Relaxed surfaces of PrIr2B2 (Fddd)

Miller indices refer to the conventional cell with roughly a = 6.1 Å, b = 9.4 Å, c = 10.7 Å. A slab's termination, or an adsorbate's site, needn't be the most stable one. Unless it was free, the lattice is the bulk crystal's, which may come from another functional.

A (111) slab (8 B, 8 Ir and 4 Pr atoms), relaxed in RPBE:
20
Lattice="5.6575 0 0 -1.6835 5.9094 0 0 0 23.6997" pbc="T T F"
Pr 4.338 1.457 7.889
B 2.866 3.84 8.283
Ir 1.472 2.395 8.507
B 1.748 0.505 9.181
Ir -1.344 4.753 9.418
Ir 1.469 4.928 9.508
B 0.017 3.228 9.808
Ir 0.261 1.338 10.738
B 2.902 5.565 10.895
Pr 3.105 2.486 11.311
Pr 0.262 4.804 12.389
B 0.465 1.725 12.805
Ir 4.789 0.043 12.962
B 3.35 4.062 13.892
Ir 1.898 2.362 14.192
Ir 4.711 2.537 14.282
B 3.303 0.875 14.519
Ir 1.895 4.895 15.193
B 0.501 3.45 15.417
Pr -0.971 5.834 15.811

A (111) slab with N added as an adsorbate (8 B, 8 Ir, 1 N and 4 Pr atoms), relaxed in RPBE with the first 11 atoms held:
21
Lattice="5.6575 0 0 -1.6835 5.9094 0 0 0 23.6997" pbc="T T F"
Pr 4.338 1.457 6.639
B 2.866 3.84 7.033
Ir 1.472 2.395 7.257
B 1.748 0.505 7.931
Ir -1.344 4.753 8.168
Ir 1.469 4.928 8.258
B 0.017 3.228 8.558
Ir 0.261 1.338 9.488
B 2.902 5.565 9.645
Pr 3.105 2.486 10.061
Pr 0.262 4.804 11.139
B 0.415 1.771 11.548
Ir 4.781 0.025 11.689
B 3.284 4.047 12.649
Ir 1.849 2.342 12.954
Ir 4.654 2.517 12.998
B 3.274 0.876 13.249
Ir 1.88 4.924 13.932
B 0.362 3.317 14.35
Pr -1.053 5.781 14.691
N 0.536 4.196 15.413
